Relaxed point defects in La3GaO6 (Cmc21)

Each is one defect in a periodic cell, named by the atoms that it adds and removes. Nearby atoms may have rearranged, and its site needn't be the most stable one. Unless it was free, the lattice is the bulk crystal's, which may come from another functional.

One interstitial C atom (CGa6La18O36, charge -1, atomic moments summing to 0.6 μB), loosely relaxed in r2SCAN:
61
Lattice="-4.7019 5.9144 -5.6844 -4.7019 -5.9144 -5.6844 -9.4037 0 5.6844" pbc="T T T"
O -10.961 0.189 -9.906
La -9.424 -1.206 -8.668
O -14.09 -0.607 -7.339
O -8 2.898 -7.251
O -8.368 -2.577 -7.024
O -10.878 -0.171 -7.033
O -7.894 0.022 -7.04
La -9.405 1.227 -5.718
La -6.733 -1.451 -5.623
La -12.226 -1.355 -5.538
La -15.896 -1.276 -5.476
La -7.626 4.659 -5.534
Ga -4.714 2.266 -5.315
Ga -9.57 -3.816 -5.145
O -14.125 0.53 -4.57
O -4.653 0.556 -4.572
O -6.176 3.078 -4.465
O -12.698 3.063 -4.357
O -8.1 -2.952 -4.262
O -14.067 -2.541 -4.305
O -4.806 -2.521 -4.3
O -9.42 3.329 -4.273
O -10.942 -2.91 -4.196
O -7.947 0.017 -4.206
O -10.916 0.083 -4.19
O -17.294 0.166 -4.208
La -9.448 -1.304 -2.846
La -12.293 1.234 -2.684
La -6.537 1.19 -2.734
La -15.932 1.295 -2.662
La -2.844 1.329 -2.706
La -11.238 -4.72 -2.585
La -7.605 -4.684 -2.615
Ga -13.962 -2.281 -2.471
Ga -4.765 -2.263 -2.463
Ga -9.417 3.603 -2.442
O -14.06 -0.556 -1.759
O -4.783 -0.543 -1.714
O -15.305 -3.206 -1.585
O -12.564 -3.062 -1.481
O -6.146 -3.112 -1.5
O -14.101 2.512 -1.468
O -10.85 2.81 -1.521
O -7.997 2.76 -1.548
O -9.398 -3.424 -1.417
O -1.528 -0.156 -1.352
C -4.791 2.563 -1.365
O -7.934 -0.19 -1.328
O -10.929 -0.146 -1.321
La -14.11 -4.679 -0.058
La -9.41 1.213 -0.047
La -6.556 -1.29 0.199
La -12.365 -1.227 0.207
Ga -9.433 -3.651 0.412
O -10.858 -2.815 1.311
O -4.809 0.383 1.29
O -12.686 3.104 1.263
O -10.908 0.144 1.502
O -7.936 0.118 1.527
La -9.437 -1.266 2.805
O -7.939 -0.198 4.365

One interstitial C atom (CGa6La18O36, charge +1, atomic moments summing to 0.7 μB), loosely relaxed in r2SCAN:
61
Lattice="-4.7019 5.9144 -5.6844 -4.7019 -5.9144 -5.6844 -9.4037 0 5.6844" pbc="T T T"
O -10.92 0.158 -9.856
La -9.403 -1.213 -8.561
O -13.982 -0.625 -7.413
O -6.127 -2.991 -7.173
O -8.183 2.844 -7.233
O -10.895 -0.141 -7.025
O -7.9 -0.111 -6.983
La -4.706 -4.605 -5.681
La -9.409 1.236 -5.68
La -7.543 4.659 -5.56
La -6.54 -1.256 -5.472
La -15.927 -1.182 -5.512
La -12.297 -1.231 -5.511
Ga -9.445 -3.654 -5.326
Ga -4.71 2.303 -5.28
O -14.095 0.567 -4.583
O -4.763 0.573 -4.566
O -8.016 -2.861 -4.441
O -10.844 -2.81 -4.369
O -4.581 -2.451 -4.386
O -14.149 -2.481 -4.256
O -6.133 3.087 -4.317
O -10.955 0.134 -4.162
O -17.317 0.182 -4.17
O -12.732 3.122 -4.196
O -9.323 3.338 -4.214
O -7.965 0.161 -4.1
La -9.455 -1.304 -2.928
La -7.681 -4.727 -2.684
La -6.418 1.219 -2.692
La -11.312 -4.524 -2.64
Ga -4.666 -2.027 -2.572
La -15.969 1.32 -2.639
La -12.311 1.272 -2.631
La -2.847 1.35 -2.627
Ga -14.132 -2.168 -2.428
Ga -9.327 3.534 -2.377
C -6.532 -2.235 -1.93
O -4.384 -0.332 -1.798
O -14.066 -0.441 -1.737
O -12.692 -2.997 -1.551
O -7.285 -1.083 -1.634
O -7.993 2.585 -1.456
O -4.763 2.581 -1.46
O -10.856 2.875 -1.497
O -9.521 -3.402 -1.426
O -14.181 2.594 -1.421
O -10.749 -0.096 -1.315
O -1.443 -0.082 -1.296
O -6.643 -3.205 -0.965
La -9.544 1.375 0.097
La -12.246 -1.239 0.164
Ga -9.388 -3.603 0.417
La -6.426 -1.277 0.601
O -4.744 0.544 1.14
O -10.83 -2.796 1.338
O -12.656 3.107 1.273
O -7.963 0.212 1.429
O -10.933 0.178 1.538
La -9.446 -1.212 2.843
O -7.902 -0.068 4.333

One interstitial C atom (CGa6La18O36, charge +3, atomic moments summing to 0.6 μB), loosely relaxed in r2SCAN:
61
Lattice="-4.7019 5.9144 -5.6844 -4.7019 -5.9144 -5.6844 -9.4037 0 5.6844" pbc="T T T"
O -10.907 0.142 -9.835
La -9.385 -1.223 -8.522
O -14.07 -0.626 -7.395
O -8.004 2.79 -7.167
O -6.117 -3 -7.091
O -10.943 -0.111 -6.99
O -7.892 -0.104 -6.975
La -4.704 -4.639 -5.653
La -9.404 1.217 -5.684
La -15.984 -1.233 -5.489
La -12.364 -1.216 -5.48
La -6.451 -1.126 -5.536
La -7.478 4.617 -5.521
Ga -4.673 2.292 -5.283
O -4.793 0.547 -4.592
O -14.121 0.563 -4.582
O -10.78 -2.814 -4.377
O -12.626 3.108 -4.367
O -4.615 -2.453 -4.305
O -6.099 3.08 -4.318
O -14.149 -2.503 -4.228
O -11.018 0.17 -4.176
O -9.356 3.346 -4.238
O -8.036 0.145 -4.143
O -17.324 0.158 -4.141
O -7.449 -2.512 -3.443
La -9.682 -1.26 -2.946
La -6.526 1.308 -2.774
La -7.768 -4.949 -2.679
La -15.897 1.272 -2.684
La -11.299 -4.558 -2.553
La -12.319 1.343 -2.629
La -2.849 1.349 -2.572
Ga -4.375 -2.112 -2.547
Ga -14.133 -2.201 -2.401
Ga -9.399 3.54 -2.395
C -7.029 -2.146 -2.285
O -6.151 -2.891 -1.668
O -7.451 -1.073 -1.718
O -14.13 -0.463 -1.707
O -4.535 -0.485 -1.73
O -12.649 -2.964 -1.533
O -4.696 2.579 -1.471
O -8.017 2.672 -1.478
O -10.877 2.86 -1.476
O -9.399 -3.412 -1.439
O -14.135 2.595 -1.42
O -10.791 -0.056 -1.309
O -1.457 -0.106 -1.302
La -9.508 1.373 0.123
Ga -5.43 1.856 0.073
La -12.223 -1.217 0.175
Ga -9.381 -3.606 0.407
La -6.365 -1.2 0.504
O -4.629 0.542 1.178
O -10.801 -2.779 1.339
O -12.656 3.072 1.338
O -7.911 0.187 1.478
O -10.919 0.188 1.554
La -9.416 -1.216 2.843
O -7.919 -0.062 4.366

One interstitial Li atom (Ga6La18LiO36, charge +1), loosely relaxed in r2SCAN:
61
Lattice="-4.7019 5.9144 -5.6844 -4.7019 -5.9144 -5.6844 -9.4037 0 5.6844" pbc="T T T"
O -10.915 0.414 -9.758
La -9.411 -1.175 -8.541
O -14.17 -0.583 -7.362
O -6.132 -3.042 -7.153
O -7.943 2.908 -7.119
O -7.945 -0.068 -6.997
O -10.953 -0.197 -6.943
La -9.44 1.272 -5.681
La -15.91 -1.262 -5.469
La -6.508 -1.131 -5.527
La -12.238 -1.361 -5.388
La -7.575 4.741 -5.429
Ga -4.705 2.323 -5.251
Ga -9.298 -3.648 -5.233
Ga -14.133 2.269 -5.236
O -14.115 0.532 -4.544
O -4.749 0.583 -4.542
O -12.675 3.065 -4.357
O -10.742 -2.843 -4.312
O -7.868 -2.843 -4.302
O -6.105 3.191 -4.316
O -9.416 3.4 -4.254
O -14.097 -2.561 -4.236
O -4.719 -2.491 -4.215
O -17.301 0.161 -4.161
O -7.907 0.199 -4.155
O -10.883 0.128 -4.125
Li -6.194 -3.47 -3.705
La -9.356 -1.245 -2.846
La -11.288 -4.62 -2.672
La -12.298 1.249 -2.628
La -15.942 1.316 -2.638
La -6.51 1.319 -2.622
La -2.869 1.324 -2.62
La -7.832 -4.878 -2.418
Ga -14.127 -2.242 -2.413
Ga -4.624 -2.177 -2.362
Ga -9.439 3.599 -2.412
O -6.135 -3.105 -1.684
O -14.12 -0.509 -1.704
O -4.677 -0.469 -1.648
O -12.689 -3.06 -1.507
O -10.854 2.799 -1.484
O -7.993 2.834 -1.484
O -9.457 -3.383 -1.384
O -14.11 2.548 -1.406
O -4.679 2.57 -1.377
O -10.892 -0.165 -1.302
O -7.883 -0.125 -1.316
O -1.472 -0.115 -1.276
La -14.033 -4.672 -0.079
La -9.43 1.224 -0.015
La -6.543 -1.277 0.195
La -12.275 -1.245 0.212
O -4.668 0.538 1.196
O -10.851 -2.821 1.362
O -12.672 3.105 1.363
O -7.913 0.118 1.516
O -10.916 0.142 1.553
La -9.413 -1.253 2.844
O -7.895 -0.144 4.359

One interstitial Li atom (Ga6La18LiO36, charge -1), loosely relaxed in r2SCAN:
61
Lattice="-4.7019 5.9144 -5.6844 -4.7019 -5.9144 -5.6844 -9.4037 0 5.6844" pbc="T T T"
O -10.875 0.296 -9.737
La -9.39 -1.203 -8.534
O -6.226 -3.068 -7.374
O -14.118 -0.588 -7.319
O -7.991 -0.019 -7.051
O -10.925 -0.214 -6.939
O -7.856 2.861 -6.769
La -9.448 1.325 -5.697
La -6.556 -1.168 -5.633
La -15.919 -1.259 -5.457
La -12.251 -1.351 -5.426
Ga -14.112 2.232 -5.253
La -7.602 4.741 -5.273
Ga -9.28 -3.642 -5.2
Ga -4.752 2.312 -5.25
O -4.922 -2.598 -4.855
O -4.788 0.567 -4.551
O -14.111 0.508 -4.546
O -10.747 -2.836 -4.323
O -14.089 -2.551 -4.302
O -12.689 3.033 -4.331
O -7.854 -2.821 -4.245
O -17.297 0.18 -4.18
O -7.925 0.187 -4.16
O -6.099 3.148 -4.219
O -9.465 3.414 -4.206
O -10.924 0.128 -4.119
Li -6.043 -2.992 -3.485
La -9.408 -1.232 -2.853
La -11.254 -4.675 -2.686
La -12.336 1.208 -2.604
La -2.917 1.228 -2.642
La -6.526 1.268 -2.609
La -16.011 1.387 -2.627
Ga -14.136 -2.27 -2.463
La -7.709 -4.785 -2.435
Ga -4.01 -1.863 -2.399
Ga -9.456 3.604 -2.375
O -14.177 -0.523 -1.761
O -12.687 -3.097 -1.612
O -6.089 -3.101 -1.606
O -10.871 2.79 -1.467
O -7.998 2.8 -1.497
O -9.436 -3.388 -1.394
O -14.133 2.533 -1.406
O -4.725 -0.381 -1.333
O -10.94 -0.181 -1.291
O -7.927 -0.155 -1.334
O -1.544 -0.176 -1.269
O -4.662 2.594 -1.336
La -14.118 -4.685 -0.112
La -9.448 1.204 -0.014
La -6.536 -1.352 0.103
La -12.362 -1.328 0.273
O -10.834 -2.856 1.319
O -4.615 0.609 1.347
O -12.697 3.089 1.323
O -7.903 0.102 1.492
O -10.877 0.151 1.544
La -9.414 -1.252 2.822
O -7.888 -0.197 4.329

One interstitial Li atom (Ga6La18LiO36, atomic moments summing to 0.6 μB), loosely relaxed in r2SCAN:
61
Lattice="-4.7019 5.9144 -5.6844 -4.7019 -5.9144 -5.6844 -9.4037 0 5.6844" pbc="T T T"
O -10.926 0.218 -9.773
La -9.41 -1.271 -8.54
O -14.081 -0.476 -7.38
O -6.082 -3.142 -7.119
O -7.86 2.885 -7.116
O -7.895 -0.152 -6.999
O -10.872 -0.094 -6.958
Li -6.148 3.419 -6.455
La -9.358 1.273 -5.677
La -15.933 -1.29 -5.456
La -6.498 -1.252 -5.446
La -12.28 -1.197 -5.449
La -7.78 4.888 -5.265
Ga -9.411 -3.571 -5.239
O -5.97 3.067 -4.582
O -14.136 0.552 -4.543
O -12.667 3.107 -4.36
O -10.825 -2.766 -4.317
O -7.962 -2.798 -4.321
O -4.756 0.43 -4.317
O -4.656 -2.55 -4.193
O -14.081 -2.506 -4.235
O -17.341 0.106 -4.157
O -7.894 0.169 -4.153
O -9.407 3.422 -4.221
O -10.891 0.196 -4.122
La -9.399 -1.188 -2.843
La -15.906 1.206 -2.696
La -6.502 1.332 -2.694
La -11.193 -4.607 -2.606
La -12.278 1.307 -2.551
La -7.526 -4.531 -2.545
La -2.855 1.222 -2.542
Ga -14.1 -2.282 -2.395
Ga -4.587 -2.224 -2.371
Ga -9.388 3.704 -2.391
O -14.147 -0.541 -1.688
O -4.637 -0.523 -1.568
O -14.188 2.605 -1.569
O -12.657 -3.052 -1.47
O -6.035 -3.04 -1.464
O -10.803 2.88 -1.482
O -7.934 2.911 -1.51
O -9.367 -3.33 -1.395
O -4.696 2.548 -1.39
O -10.838 -0.141 -1.285
O -7.867 -0.076 -1.324
O -1.486 -0.341 -1.21
La -14.084 -4.687 0.005
La -9.386 1.29 -0.001
La -12.284 -1.203 0.231
La -6.553 -1.242 0.18
Ga -9.411 -3.622 0.437
Ga -13.772 2.061 0.394
O -4.714 0.616 1.188
O -10.841 -2.806 1.327
O -7.865 0.202 1.52
O -12.591 3.088 1.546
O -10.859 0.18 1.587
La -9.338 -1.211 2.768
O -7.871 -0.122 4.376
